Relaxed surfaces of Zr4GaN2 (Cmcm)

Miller indices refer to the conventional cell with roughly a = 3.4 Å, b = 11.2 Å, c = 11.7 Å. A slab's termination, or an adsorbate's site, needn't be the most stable one. Unless it was free, the lattice is the bulk crystal's, which may come from another functional.

A (130) slab (6 Ga, 12 N and 24 Zr atoms), relaxed in r2SCAN:
42
Lattice="7.5498 0 0 0 11.583 0 0 0 21.6645" pbc="T T F"
Ga 7.334 8.687 7.274
Zr 2.458 8.687 7.795
Zr 5.2 7.045 7.957
Zr 5.2 10.329 7.957
N 2.995 6.569 8.199
N 2.995 10.805 8.199
N 5.964 0.716 8.5
N 5.964 5.076 8.5
Zr 0.667 5.874 8.506
Zr 0.667 11.501 8.506
Ga 1.594 2.896 8.618
Zr 3.789 1.191 8.919
Zr 6.449 2.896 8.855
Zr 3.789 4.6 8.919
Zr 0.174 8.687 10.09
Ga 5.065 8.687 10.157
Zr 2.886 7.077 10.439
Zr 2.886 10.298 10.439
N 0.66 6.52 10.599
N 0.66 10.855 10.599
Zr 5.974 0 10.832
Zr 5.974 5.792 10.832
N 3.738 0.728 11.065
N 3.738 5.063 11.065
Zr 1.512 1.285 11.226
Zr 1.512 4.506 11.226
Ga 6.883 2.896 11.507
Zr 4.224 2.896 11.575
Zr 0.609 6.983 12.746
Zr 0.609 10.392 12.746
Zr 5.499 8.687 12.81
Ga 2.804 8.687 13.047
Zr 3.731 0.082 13.159
Zr 3.731 5.709 13.159
N 5.984 6.508 13.165
N 5.984 10.867 13.165
N 1.403 0.778 13.466
N 1.403 5.014 13.466
Zr 6.748 1.254 13.707
Zr 6.748 4.538 13.707
Zr 1.94 2.896 13.869
Ga 4.614 2.896 14.391

A (130) slab with H added as an adsorbate (6 Ga, 1 H, 12 N and 24 Zr atoms), relaxed in r2SCAN with the first 22 atoms held:
43
Lattice="7.5498 0 0 0 11.583 0 0 0 21.6645" pbc="T T F"
Ga 7.334 8.687 6.024
Zr 2.458 8.687 6.545
Zr 5.2 7.045 6.707
Zr 5.2 10.329 6.707
N 2.995 6.569 6.949
N 2.995 10.805 6.949
N 5.964 0.716 7.25
N 5.964 5.076 7.25
Zr 0.667 5.874 7.256
Zr 0.667 11.501 7.256
Ga 1.594 2.896 7.368
Zr 6.449 2.896 7.605
Zr 3.789 1.191 7.669
Zr 3.789 4.6 7.669
Zr 0.174 8.687 8.84
Ga 5.065 8.687 8.907
Zr 2.886 7.077 9.189
Zr 2.886 10.298 9.189
N 0.66 6.52 9.349
N 0.66 10.855 9.349
Zr 5.974 0 9.582
Zr 5.974 5.792 9.582
N 3.734 0.729 9.817
N 3.734 5.062 9.817
Zr 1.507 1.285 9.972
Zr 1.506 4.506 9.972
Ga 6.877 2.896 10.246
Zr 4.227 2.896 10.301
Zr 0.605 6.982 11.497
Zr 0.605 10.393 11.497
Zr 5.493 8.687 11.562
Ga 2.8 8.687 11.801
Zr 3.739 0.098 11.913
Zr 3.739 5.693 11.913
N 5.974 6.501 11.911
N 5.973 10.872 11.911
N 1.408 0.771 12.204
N 1.408 5.02 12.205
Zr 6.753 1.267 12.457
Zr 6.754 4.525 12.456
Zr 1.929 2.895 12.624
Ga 4.571 2.897 13.079
H 0.065 2.896 13.544

A (130) slab with H added as an adsorbate (6 Ga, 1 H, 12 N and 24 Zr atoms), relaxed in r2SCAN with the first 22 atoms held:
43
Lattice="7.5498 0 0 0 11.583 0 0 0 21.6645" pbc="T T F"
Ga 7.334 8.687 6.024
Zr 2.458 8.687 6.545
Zr 5.2 7.045 6.707
Zr 5.2 10.329 6.707
N 2.995 6.569 6.949
N 2.995 10.805 6.949
N 5.964 0.716 7.25
N 5.964 5.076 7.25
Zr 0.667 5.874 7.256
Zr 0.667 11.501 7.256
Ga 1.594 2.896 7.368
Zr 6.449 2.896 7.605
Zr 3.789 1.191 7.669
Zr 3.789 4.6 7.669
Zr 0.174 8.687 8.84
Ga 5.065 8.687 8.907
Zr 2.886 7.077 9.189
Zr 2.886 10.298 9.189
N 0.66 6.52 9.349
N 0.66 10.855 9.349
Zr 5.974 0 9.582
Zr 5.974 5.792 9.582
N 3.738 0.727 9.819
N 3.738 5.065 9.819
Zr 1.507 1.285 9.966
Zr 1.507 4.506 9.966
Zr 4.218 2.896 10.322
Ga 6.879 2.896 10.252
Zr 0.6 7.01 11.528
Zr 5.523 8.687 11.547
Zr 0.6 10.364 11.528
Ga 2.83 8.687 11.756
Zr 3.726 0.067 11.9
Zr 3.726 5.724 11.901
N 5.948 6.467 11.885
N 5.948 10.907 11.884
N 1.395 0.778 12.199
N 1.395 5.013 12.199
Zr 6.753 1.256 12.446
Zr 6.753 4.535 12.446
H 7.395 8.687 12.476
Zr 1.941 2.896 12.607
Ga 4.615 2.896 13.135

A (130) slab with S added as an adsorbate (6 Ga, 12 N, 1 S and 24 Zr atoms), relaxed in r2SCAN with the first 22 atoms held:
43
Lattice="7.5498 0 0 0 11.583 0 0 0 21.6645" pbc="T T F"
Ga 7.334 8.687 6.024
Zr 2.458 8.687 6.545
Zr 5.2 7.045 6.707
Zr 5.2 10.329 6.707
N 2.995 6.569 6.949
N 2.995 10.805 6.949
N 5.964 0.716 7.25
N 5.964 5.076 7.25
Zr 0.667 5.874 7.256
Zr 0.667 11.501 7.256
Ga 1.594 2.896 7.368
Zr 6.449 2.896 7.605
Zr 3.789 1.191 7.669
Zr 3.789 4.6 7.669
Zr 0.174 8.687 8.84
Ga 5.065 8.687 8.907
Zr 2.886 7.077 9.189
Zr 2.886 10.298 9.189
N 0.66 6.52 9.349
N 0.66 10.855 9.349
Zr 5.974 0 9.582
Zr 5.974 5.792 9.582
N 3.73 0.729 9.819
N 3.729 5.062 9.819
Zr 1.505 1.282 9.979
Zr 1.505 4.509 9.979
Zr 4.235 2.895 10.261
Ga 6.882 2.896 10.286
Zr 0.6 6.982 11.493
Zr 0.6 10.392 11.493
Zr 5.484 8.687 11.564
Ga 2.791 8.687 11.802
Zr 3.738 0.102 11.909
Zr 3.737 5.689 11.909
N 5.971 6.514 11.919
N 5.971 10.86 11.919
N 1.412 0.761 12.154
N 1.412 5.031 12.154
Zr 6.74 1.25 12.523
Zr 6.74 4.542 12.523
Zr 1.866 2.895 12.712
Ga 4.507 2.896 12.981
S 0.025 2.899 14.389

A (130) slab (10 Ga, 20 N and 40 Zr atoms), relaxed in r2SCAN+rVV10:
70
Lattice="7.5313 0 0 0 11.5576 0 0 0 26.6474" pbc="T T F"
Ga 7.291 8.668 7.288
Zr 2.453 8.668 7.752
Zr 5.169 7 7.903
Zr 5.169 10.337 7.903
N 2.976 6.532 8.128
N 2.976 10.805 8.128
N 5.958 0.722 8.51
N 5.958 5.057 8.51
Zr 0.652 5.846 8.509
Zr 0.652 11.49 8.509
Ga 1.577 2.889 8.761
Zr 3.789 1.204 8.887
Zr 6.425 2.889 8.932
Zr 3.789 4.575 8.887
Zr 0.2 8.668 10.096
Ga 5.033 8.668 10.053
Zr 2.865 7 10.355
Zr 2.865 10.337 10.355
N 0.643 6.488 10.593
N 0.643 10.848 10.593
Zr 5.946 0.008 10.855
Zr 5.946 5.771 10.855
N 3.716 0.732 11.074
N 3.716 5.047 11.074
Zr 1.514 1.271 11.322
Zr 1.514 4.508 11.322
Zr 4.199 2.889 11.461
Ga 6.849 2.889 11.625
Ga 2.784 8.668 12.553
Zr 5.47 8.668 12.679
Zr 0.588 6.992 12.771
Zr 0.588 10.344 12.771
N 5.918 6.499 13.098
N 5.918 10.838 13.098
Zr 3.681 0 13.324
Zr 3.681 5.779 13.324
N 1.445 0.72 13.549
N 1.445 5.059 13.549
Zr 6.775 1.213 13.876
Zr 6.775 4.566 13.876
Zr 1.893 2.889 13.969
Ga 4.579 2.889 14.094
Ga 0.514 8.668 15.022
Zr 3.164 8.668 15.187
Zr 5.848 7.049 15.325
Zr 5.848 10.287 15.325
N 3.646 6.511 15.574
N 3.646 10.826 15.574
Zr 1.417 5.787 15.792
Zr 1.417 11.55 15.792
N 6.72 0.709 16.054
N 6.72 5.07 16.054
Zr 4.498 1.221 16.293
Zr 4.498 4.558 16.293
Ga 2.33 2.889 16.594
Zr 7.163 2.889 16.551
Zr 0.938 8.668 17.716
Zr 3.574 6.983 17.761
Zr 3.574 10.354 17.761
Ga 5.786 8.668 17.887
Zr 6.711 0.067 18.138
Zr 6.711 5.711 18.138
N 1.404 6.501 18.137
N 1.404 10.835 18.137
N 4.387 0.753 18.519
N 4.387 5.026 18.519
Zr 2.194 1.221 18.744
Zr 2.194 4.558 18.744
Zr 4.91 2.889 18.895
Ga 0.072 2.889 19.359

A (023) slab (16 Ga, 32 N and 64 Zr atoms), relaxed in r2SCAN+rVV10:
112
Lattice="6.7612 0 0 1.6903 20.3133 0 0 0 27.6727" pbc="T T F"
Zr 3.381 2.084 7.926
Zr 6.76 2.137 7.936
Zr 1.69 17.086 7.888
Zr 3.321 19.864 7.963
Zr 6.818 19.864 7.961
Zr 3.38 6.218 8.448
Zr 6.761 6.212 8.451
N 1.689 7.563 8.764
N 5.071 7.563 8.762
Ga 1.704 4.007 8.92
Ga 5.057 4.009 8.92
Ga 1.696 14.356 9.05
N 3.309 17.85 8.984
N 6.832 17.846 8.983
Ga 5.065 14.273 9.145
N 3.379 0.422 9.214
N 6.762 0.481 9.255
Zr 3.381 9.101 9.357
Zr 6.76 9.098 9.357
N 1.687 10.677 9.356
N 5.073 10.677 9.366
Zr 3.379 12.156 9.633
Zr 6.761 12.156 9.631
Zr 5.071 18.675 10.064
Zr 1.687 18.837 10.264
Zr 6.736 16.049 10.384
Zr 3.405 16.054 10.385
Zr 1.706 1.28 10.674
Zr 5.056 1.28 10.674
Zr 1.689 6.768 10.996
Zr 5.072 6.77 10.994
Zr 3.38 4.141 11.126
Zr 6.761 4.142 11.119
Zr 1.697 10.648 11.632
Zr 5.065 10.645 11.635
N 3.383 12.116 11.919
N 6.76 12.111 11.905
N 3.381 2.091 12.101
N 6.761 2.09 12.094
Ga 3.38 8.501 12.194
Ga 6.762 8.509 12.197
Zr 1.691 13.743 12.217
Zr 5.071 13.713 12.252
N 1.69 5.051 12.397
N 5.071 5.051 12.397
Ga 3.438 18.937 12.37
Ga 6.705 18.939 12.38
N 3.373 15.33 12.522
N 6.77 15.337 12.513
Zr 1.693 16.829 12.892
Zr 5.068 16.793 12.904
Zr 1.684 3.007 13.298
Zr 5.076 3.005 13.298
Zr 6.766 0.349 13.519
Zr 3.376 0.387 13.562
Zr 3.381 5.869 13.837
Zr 6.761 5.871 13.836
Zr 6.766 11.354 14.111
Zr 3.376 11.392 14.154
Zr 1.696 8.734 14.375
Zr 5.066 8.735 14.375
Zr 3.378 15.225 14.781
Zr 6.764 15.261 14.769
N 1.698 16.724 15.151
N 5.062 16.716 15.159
N 1.691 6.69 15.276
N 5.07 6.69 15.276
Ga 1.633 13.117 15.303
Ga 5.127 13.115 15.293
Zr 6.761 18.341 15.421
Ga 3.379 3.232 15.475
Ga 6.762 3.24 15.479
Zr 3.38 18.311 15.456
N 6.761 9.65 15.572
N 3.381 9.65 15.579
N 1.688 19.938 15.754
N 5.072 19.943 15.768
Zr 1.684 1.092 16.041
Zr 5.077 1.096 16.038
Zr 6.762 7.599 16.547
Zr 3.381 7.598 16.553
Zr 1.691 4.972 16.677
Zr 5.07 4.97 16.678
Zr 1.675 10.46 16.999
Zr 5.085 10.46 16.999
Zr 1.666 15.999 17.287
Zr 5.096 16.005 17.289
Zr 3.384 13.217 17.408
Zr 6.761 13.378 17.608
Zr 1.691 19.898 18.04
Zr 5.071 19.897 18.041
N 1.693 1.063 18.317
N 5.069 1.064 18.307
Zr 3.382 2.642 18.315
Zr 6.761 2.639 18.316
N 3.38 11.259 18.418
N 6.763 11.318 18.459
Ga 6.767 17.781 18.528
Ga 3.375 17.697 18.623
N 1.762 14.204 18.689
N 5 14.208 18.69
Ga 1.677 7.734 18.752
Ga 5.085 7.731 18.753
N 1.691 4.177 18.908
N 5.071 4.178 18.911
Zr 3.381 5.529 19.222
Zr 6.761 5.523 19.225
Zr 3.382 9.604 19.737
Zr 6.76 9.656 19.747
Zr 1.75 12.19 19.71
Zr 5.014 12.19 19.712
Zr 3.381 14.968 19.785

A (001) slab (2 Ga, 4 N and 8 Zr atoms), relaxed in r2SCAN+rVV10 with the first 5 atoms held:
14
Lattice="3.3806 0 0 1.6903 5.5683 0 0 0 24.8872" pbc="T T F"
Ga 3.381 1.225 11.608
Zr 3.381 4.699 11.608
Zr 1.69 2.651 13.279
N 3.381 4.089 13.782
Zr 0 0 14.498
Zr 3.381 2.837 7.537
N 1.69 1.461 7.98
Zr 3.381 0.048 8.795
N 3.381 4.066 9.377
Zr 1.69 2.689 9.951
N 1.69 1.496 15.179
Zr 3.381 2.971 15.751
Zr 1.69 0.846 17.227
Ga 1.69 4.225 17.583

A (133) slab (10 Ga, 20 N and 40 Zr atoms), relaxed in r2SCAN+rVV10 with the first 25 atoms held:
70
Lattice="7.5313 0 0 -0.7026 13.7769 0 0 0 25.451" pbc="T T F"
N 2.232 5.587 10.822
Zr 4.433 6.162 10.86
N 4.508 10.593 11.091
Ga 6.626 7.721 11.526
Zr 3.474 0.702 11.727
Zr 1.781 7.633 11.661
Zr 2.276 11.056 11.694
Ga 6.161 0.615 11.861
N 0.044 11.519 12.296
Zr 0.822 2.173 12.528
N 3.023 2.749 12.565
Zr 5.255 3.487 12.742
Zr 4.433 8.965 12.678
Zr 5.375 11.787 12.806
N -0.044 4.226 12.919
Zr 2.157 4.802 12.956
N 2.232 9.233 13.188
Ga 4.349 6.36 13.623
Zr 7.036 6.273 13.757
Zr 0 9.696 13.79
Zr 0.495 13.119 13.824
Ga 3.182 13.031 13.958
N 5.299 10.158 14.393
Zr 6.077 0.813 14.625
N 0.747 1.388 14.662
Ga 3.178 3.463 7.533
Zr 0.543 3.671 7.666
Zr 7.318 0.057 7.867
N 5.317 0.322 8.329
N 0.008 5.585 8.329
Zr 5.338 4.908 8.397
Zr 3.223 0.67 8.502
Zr 1.339 11.634 8.551
N 4.532 6.968 8.735
Zr 2.251 6.202 8.752
Zr 6.676 7.491 8.792
N 6.762 12.087 9.047
Ga 1.374 9.018 9.244
Zr 5.749 2.12 9.592
Zr 4.016 8.991 9.586
Ga 0.933 1.941 9.682
Zr 4.563 12.455 9.747
N 2.308 12.866 10.14
Zr 3.063 3.509 10.387
N 5.279 4.125 10.492
Zr 6.726 10.343 10.489
Zr -0.031 4.867 10.69
Zr 0.17 13.181 10.773
Zr 2.16 7.579 14.714
Zr 3.006 2.12 14.788
Zr 3.075 10.471 14.932
N 5.211 2.868 14.995
Zr -0.133 3.46 15.095
N 0.027 7.866 15.397
Ga 2.046 4.937 15.721
Zr 5.163 8.275 15.854
Zr 5.793 11.757 15.903
Zr 4.715 4.905 15.956
Ga 0.905 11.742 16.245
N 2.932 8.794 16.291
Zr 0.722 0.781 16.739
Zr 3.126 13.277 16.68
N 5.283 13.775 16.753
Zr -0.176 6.231 16.947
Zr 1.005 9.145 16.929
N 5.399 6.57 17.012
Zr 5.181 2.06 17.073
N 2.953 1.406 17.153
Zr 2.45 3.313 17.81
Ga -0.173 3.435 17.961

A (023) slab (8 Ga, 16 N and 32 Zr atoms), relaxed in r2SCAN+rVV10 with the first 22 atoms held:
56
Lattice="3.3806 0 0 1.6903 20.3133 0 0 0 27.3753" pbc="T T F"
Zr 1.69 10.645 11.595
N 3.381 12.113 12
N 3.381 2.1 12.099
Ga 3.381 8.522 12.157
Zr 1.69 13.737 12.252
Ga 3.381 18.953 12.347
N 1.69 5.061 12.406
N 3.381 15.361 12.505
Zr 1.69 16.83 12.909
Zr 1.69 2.996 13.33
Zr 3.381 0.362 13.539
Zr 3.381 5.87 13.836
Zr 3.381 11.378 14.134
Zr 1.69 8.744 14.342
Zr 3.381 15.224 14.763
N 1.69 16.692 15.168
N 1.69 6.679 15.267
Ga 1.69 13.101 15.325
Zr 3.381 18.316 15.42
Ga 3.381 3.219 15.516
N 3.381 9.64 15.574
N 1.69 19.94 15.673
Zr 1.69 17.05 7.765
Zr 3.381 2.136 7.921
Zr 3.381 19.848 7.901
Zr 3.381 6.223 8.443
N 1.69 7.576 8.744
Ga 1.69 4.021 8.943
Ga 1.69 14.359 8.984
N 3.381 17.811 8.959
N 3.381 0.466 9.209
Zr 3.381 9.12 9.329
N 1.69 10.705 9.335
Zr 3.381 12.18 9.641
Zr 1.69 18.769 10.148
Zr 3.381 16.051 10.405
Zr 1.69 1.315 10.665
Zr 1.69 6.779 10.981
Zr 3.381 4.155 11.147
Zr 1.69 1.091 16.022
Zr 3.381 7.587 16.531
Zr 1.69 4.967 16.685
Zr 1.69 10.429 17.009
Zr 1.69 15.929 17.378
Zr 3.381 13.291 17.477
Zr 1.69 19.9 17.982
N 1.69 1.073 18.299
Zr 3.381 2.631 18.323
Ga 3.381 17.77 18.441
N 3.381 11.318 18.459
N 1.69 14.033 18.554
Ga 1.69 7.736 18.735
N 1.69 4.178 18.917
Zr 3.381 5.527 19.223
Zr 3.381 9.625 19.747
Zr 1.69 12.204 19.683

A (112) slab (8 Ga, 16 N and 32 Zr atoms), relaxed in r2SCAN+rVV10:
56
Lattice="5.8192 0 0 1.9639 13.2452 0 0 0 26.2405" pbc="T T F"
Zr 1.01 1.498 7.69
Ga 7 12.746 7.653
N 6.712 8.475 7.893
N 5.674 2.992 8.427
Zr 1.959 10.085 8.53
Zr 4.532 12.132 8.633
Zr 1.884 7.074 8.988
Zr 4.946 8.544 9.045
Zr 3.884 1.884 9.116
Zr 5.247 4.976 9.095
N 1.916 0.757 9.593
Ga 2.651 4.528 9.673
N 2.885 8.558 10.185
N 5.839 6.891 10.27
Zr 0.847 2.548 10.385
Zr 2.041 12.916 10.359
Ga 6.015 10.844 10.524
N 4.768 1.523 11.101
Zr 3.498 10.381 11.391
Zr 6.943 8.397 11.592
Zr 2.841 0.305 11.746
Zr 3.901 6.911 11.705
Zr 0.869 5.439 11.816
Zr 4.121 3.573 11.892
N 2.929 12.347 12.394
Ga 1.726 3.008 12.928
Zr 5.644 0.959 13.074
N 4.781 5.318 13.133
N 1.948 6.951 13.108
Zr 6.904 11.31 13.167
Ga 5.002 9.262 13.313
N 5.764 13.168 13.847
Zr 2.608 8.697 14.348
Zr 5.859 6.831 14.425
Zr 2.827 5.359 14.536
Zr 3.888 11.964 14.495
Zr 5.605 3.873 14.649
Zr 3.231 1.888 14.849
N 1.961 10.747 15.14
Ga 0.713 1.426 15.716
Zr 5.882 9.722 15.856
Zr 6.652 12.599 15.881
N 0.889 5.378 15.97
N 3.844 3.711 16.056
Ga 4.078 7.741 16.567
N 4.813 11.513 16.647
Zr 1.482 7.293 17.145
Zr 2.845 10.385 17.124
Zr 1.783 3.726 17.196
Zr 4.845 5.195 17.253
Zr 2.197 0.138 17.608
Zr 4.77 2.185 17.71
N 6.874 9.277 17.814
N 5.836 3.795 18.348
Zr 5.718 10.772 18.551
Ga 7.512 12.768 18.588

A (011) slab (6 Ga, 12 N and 24 Zr atoms), relaxed in r2SCAN+rVV10 with the first 18 atoms held:
42
Lattice="3.3806 0 0 0 16.0499 0 0 0 27.2204" pbc="T T F"
Zr 0 14.275 11.386
Zr 1.69 8.689 11.51
Ga 0 6.497 11.642
Zr 1.69 0.848 11.701
N 0 10.049 12.196
Zr 0 3.566 12.764
Zr 1.69 11.591 12.764
N 0 13.133 13.333
Zr 1.69 6.284 13.828
Ga 0 0.635 13.887
Zr 1.69 14.493 14.019
Zr 0 8.907 14.143
N 1.69 4.077 14.327
N 0 6.919 15.212
Zr 1.69 2.089 15.395
Zr 0 12.553 15.519
Zr 0 4.712 15.711
Ga 1.69 10.36 15.651
Ga 1.69 2.644 7.46
Zr 0 4.925 7.551
N 1.69 6.212 8.125
Zr 0 7.611 8.978
Zr 1.69 15.773 9.006
N 1.69 9.171 9.299
Zr 0 2.405 9.715
Ga 1.69 12.828 9.693
Zr 0 10.556 9.891
Zr 1.69 5.008 10.151
N 0 0.212 10.305
N 1.69 3.04 11.177
N 1.69 13.888 16.241
Zr 0 15.494 16.645
Zr 1.69 7.456 16.767
N 1.69 0.876 17.43
Zr 0 10.187 17.811
Ga 1.69 4.429 17.928
Zr 0 2.14 17.993
Zr 1.69 12.76 18.174
N 0 8.024 18.35
N 1.69 10.756 19.026
Zr 0 6.128 19.281
Zr 1.69 8.678 19.722

A (110) slab (8 Ga, 16 N and 32 Zr atoms), relaxed in r2SCAN+rVV10:
56
Lattice="5.8192 0 0 0 11.5576 0 0 0 27.4343" pbc="T T F"
Zr 0.547 8.668 7.577
N 0.9 6.533 7.908
N 0.9 10.804 7.908
Zr 1.994 0.984 7.997
Zr 1.994 4.794 7.997
Ga 3.734 8.668 8.271
Ga 0.173 2.889 8.819
Zr 4.917 5.891 9.034
Zr 4.917 11.446 9.034
Zr 1.913 7.08 9.799
Zr 1.913 10.256 9.799
N 2.957 0.706 9.979
N 2.957 5.073 9.979
Zr 3.564 2.889 10.102
Zr 5.139 8.668 10.716
N 5.797 6.513 10.95
N 5.797 10.823 10.95
Zr 1.089 1.252 11.178
Zr 1.089 4.527 11.178
Ga 2.71 8.668 11.867
Zr 3.847 0.025 12.106
Zr 3.847 5.753 12.106
Ga 5.022 2.889 12.383
Zr 0.811 6.992 12.967
Zr 0.811 10.344 12.967
N 1.948 0.718 13.257
N 1.948 5.061 13.257
Zr 2.526 2.889 13.394
Zr 4.203 8.668 14.04
N 4.78 6.497 14.178
N 4.78 10.839 14.178
Zr 0.099 1.213 14.467
Zr 0.099 4.566 14.467
Ga 1.706 8.668 15.052
Zr 2.881 5.804 15.328
Zr 2.881 11.532 15.328
Ga 4.018 2.889 15.567
Zr 5.64 7.03 16.257
Zr 5.64 10.306 16.257
N 0.931 0.735 16.484
N 0.931 5.044 16.484
Zr 1.59 2.889 16.718
Zr 3.165 8.668 17.332
N 3.772 6.485 17.455
N 3.772 10.851 17.455
Zr 4.816 1.301 17.635
Zr 4.816 4.477 17.635
Zr 1.811 0.112 18.4
Zr 1.811 5.667 18.4
Ga 0.736 8.668 18.615
Ga 2.995 2.889 19.163
Zr 4.735 6.763 19.437
Zr 4.735 10.573 19.437
N 0.009 0.754 19.526
N 0.009 5.025 19.526
Zr 0.362 2.889 19.857

A (131) slab (10 Ga, 20 N and 40 Zr atoms), relaxed in r2SCAN+rVV10 with the first 27 atoms held:
70
Lattice="7.5313 0 0 2.2762 11.8248 0 0 0 27.0402" pbc="T T F"
Zr 2.979 10.24 11.43
N 8.278 10.886 11.83
Zr 6.077 11.318 12.211
Zr 5.135 5.368 12.386
Ga 7.328 7.062 12.456
N 2.934 4.817 12.555
Zr 2.484 7.028 12.613
Zr 6.453 1.099 12.69
N 6.002 3.31 12.748
Zr 8.234 4.063 12.652
Ga 1.608 1.065 12.847
Zr 3.801 2.759 12.917
Zr 5.135 8.633 13.092
N 2.934 9.065 13.474
Zr 8.234 9.711 13.873
N 6.002 10.358 14.273
Zr 3.801 10.79 14.654
Zr 2.859 4.84 14.829
Ga 5.052 6.533 14.899
N 8.189 4.289 14.998
Zr 4.177 0.57 15.133
Zr 5.958 3.535 15.095
Zr 7.739 6.499 15.056
N 3.726 2.781 15.191
Ga 6.863 0.536 15.29
Zr 1.525 2.23 15.36
Zr 2.859 8.105 15.535
Ga 4.287 8.232 7.371
Zr 2.182 6.465 7.578
N 7.54 5.929 7.726
Ga 6.24 2.237 7.796
Zr 3.591 2.483 7.821
N 3.039 4.494 7.764
Zr 6.973 8.08 7.833
Zr 5.272 5.223 7.992
Zr 0.836 3.911 8.106
Zr 2.148 9.728 8.249
N 7.48 10.067 8.62
Zr 5.226 10.653 9.134
N 2.964 11.345 9.39
Zr 6.036 0.031 9.735
Zr 7.44 5.906 10.023
Ga 2.086 7.633 10.033
Zr 1.165 1.56 10.083
Zr 4.781 7.58 10.125
Zr 2.974 4.61 10.24
N 5.223 5.361 10.164
Ga 3.834 1.569 10.347
N 0.751 3.84 10.319
Zr 6.062 3.256 10.443
Zr 7.439 9.149 10.702
N 5.205 9.597 11.051
N 8.21 8.542 15.905
Zr 5.97 9.178 16.273
N 3.727 9.86 16.724
Zr 8.997 10.302 17.138
Zr 8.145 4.313 17.236
Zr 3.739 2.996 17.354
N 5.963 3.743 17.499
Zr 5.511 5.937 17.53
Zr 1.93 0.064 17.587
N 1.433 2.245 17.637
Ga 2.853 5.905 17.668
Zr 6.79 1.767 17.752
Ga 4.579 0.176 17.9
Zr 8.139 7.489 17.863
N 5.991 8.018 18.389
Zr 3.697 8.671 18.519
N 8.857 9.119 18.995
Zr 6.865 9.704 19.327

A (012) slab (10 Ga, 20 N and 40 Zr atoms), relaxed in r2SCAN+rVV10:
70
Lattice="3.3806 0 0 0 25.0932 0 0 0 27.754" pbc="T T F"
N 0 3.402 7.808
Ga 1.69 24.807 8.18
Zr 1.69 4.341 8.434
Zr 0 12.642 8.489
Zr 0 16.741 8.493
N 1.69 18.115 8.63
N 1.69 21.263 8.831
Zr 1.69 10.094 8.854
Zr 0 22.766 8.906
Zr 0 1.692 8.989
Zr 0 7.292 9.004
Zr 0 19.712 9.024
Ga 1.69 14.629 9.263
N 0 11.165 10.009
N 1.69 8.243 10.156
Ga 0 4.871 10.746
Zr 1.69 17.628 10.945
Zr 1.69 21.554 11.087
Zr 0 9.324 11.231
N 0 23.045 11.16
Zr 1.69 24.698 11.249
N 0 1.252 11.265
Zr 1.69 12.197 11.316
Zr 1.69 2.766 11.443
Zr 0 15.054 11.42
Zr 1.69 6.707 11.811
Ga 0 19.503 11.909
N 0 13.133 12.639
N 1.69 16.112 12.564
Ga 1.69 9.704 13.414
Zr 0 1.439 13.521
Zr 0 22.608 13.466
N 1.69 2.935 13.718
Zr 1.69 14.196 13.717
Zr 0 4.562 13.877
Zr 0 17.108 13.877
N 1.69 6.188 14.036
Zr 1.69 20.02 14.037
Zr 0 7.685 14.233
Zr 0 11.609 14.288
Ga 1.69 24.512 14.34
N 0 21.084 15.115
N 1.69 18.104 15.19
Ga 0 14.714 15.845
Zr 1.69 2.416 15.943
Zr 1.69 6.358 16.311
Zr 0 19.162 16.334
Zr 1.69 22.02 16.438
N 0 7.871 16.489
Zr 1.69 9.519 16.505
Zr 0 24.893 16.523
N 0 11.171 16.594
Zr 1.69 12.662 16.667
Zr 1.69 16.589 16.809
Ga 0 4.253 17.008
N 1.69 0.881 17.598
N 0 23.052 17.745
Ga 1.69 19.588 18.491
Zr 0 14.505 18.73
Zr 0 1.832 18.75
Zr 0 7.431 18.765
Zr 0 11.451 18.848
N 1.69 12.954 18.923
Zr 1.69 24.122 18.9
N 1.69 16.102 19.124
Zr 1.69 4.782 19.32
Zr 0 17.476 19.261
Zr 0 21.574 19.265
Ga 1.69 9.409 19.574
N 0 5.721 19.946

A (045) slab (12 Ga, 24 N and 48 Zr atoms), relaxed in r2SCAN+rVV10 with the first 33 atoms held:
84
Lattice="3.3806 0 0 1.6903 36.1864 0 0 0 26.7296" pbc="T T F"
Zr 1.69 19.651 11.301
Zr 3.381 22.294 11.324
N 1.69 34.683 11.584
Ga 3.381 2.089 11.742
N 1.69 5.558 11.797
Zr 3.381 14.114 12.044
Zr 1.69 25.112 12.08
Zr 3.381 36.111 12.116
N 3.381 8.48 12.362
Ga 1.69 11.949 12.417
N 1.69 15.541 12.575
Zr 3.381 27.931 12.835
Zr 1.69 30.573 12.858
Zr 3.381 17.137 12.969
Zr 1.69 3.7 13.08
Zr 3.381 6.342 13.102
N 1.69 18.732 13.363
Ga 1.69 22.324 13.52
N 3.381 25.793 13.576
Zr 1.69 34.349 13.822
Zr 1.69 9.161 13.858
Zr 3.381 20.16 13.894
N 1.69 28.716 14.141
Ga 3.381 32.184 14.196
N 3.381 35.776 14.353
Zr 3.381 11.98 14.614
Zr 1.69 14.622 14.637
Zr 3.381 1.186 14.747
Zr 3.381 23.935 14.858
Zr 1.69 26.578 14.881
N 1.69 2.781 15.141
Ga 1.69 6.373 15.299
N 3.381 9.842 15.354
Zr 3.381 3.274 7.508
Zr 1.69 5.851 7.65
N 3.381 1.291 8.437
Zr 1.69 9.947 8.524
N 1.69 4.083 8.799
Ga 3.381 7.684 8.793
N 3.381 11.267 8.933
Zr 1.69 23.589 9.253
Zr 3.381 26.175 9.432
Zr 1.69 35.585 9.516
Zr 1.69 1.999 9.579
Zr 1.69 12.763 9.651
N 3.381 14.325 9.802
Ga 3.381 17.94 10.046
N 1.69 21.654 10.213
Zr 3.381 4.835 10.311
Zr 1.69 15.781 10.251
Zr 3.381 30.238 10.275
N 3.381 24.371 10.553
Ga 1.69 27.981 10.614
N 1.69 31.55 10.704
Zr 1.69 7.676 11.019
Zr 3.381 10.304 11.099
Zr 3.381 33.068 11.318
Zr 3.381 4.189 15.629
Zr 3.381 29.383 15.627
Zr 1.69 18.471 15.722
N 1.69 12.766 15.926
N 3.381 19.903 16.145
Ga 3.381 16.242 16.16
Zr 1.69 21.487 16.296
Zr 1.69 32.183 16.408
Zr 3.381 34.91 16.388
Zr 3.381 8.016 16.606
Zr 1.69 10.651 16.75
N 3.381 22.971 17.013
Ga 3.381 26.537 17.096
Zr 3.381 13.397 17.159
N 1.69 30.09 17.165
Zr 1.69 24.296 17.424
Zr 1.69 2.526 17.477
N 3.381 33.029 17.671
Ga 3.381 0.294 17.943
N 3.381 3.974 17.895
Zr 1.69 5.55 18.052
Zr 1.69 28.317 18.298
Zr 3.381 30.909 18.547
N 3.381 7.037 18.746
Zr 1.69 33.69 18.927
Ga 3.381 10.658 19.015
Zr 1.69 8.379 19.182
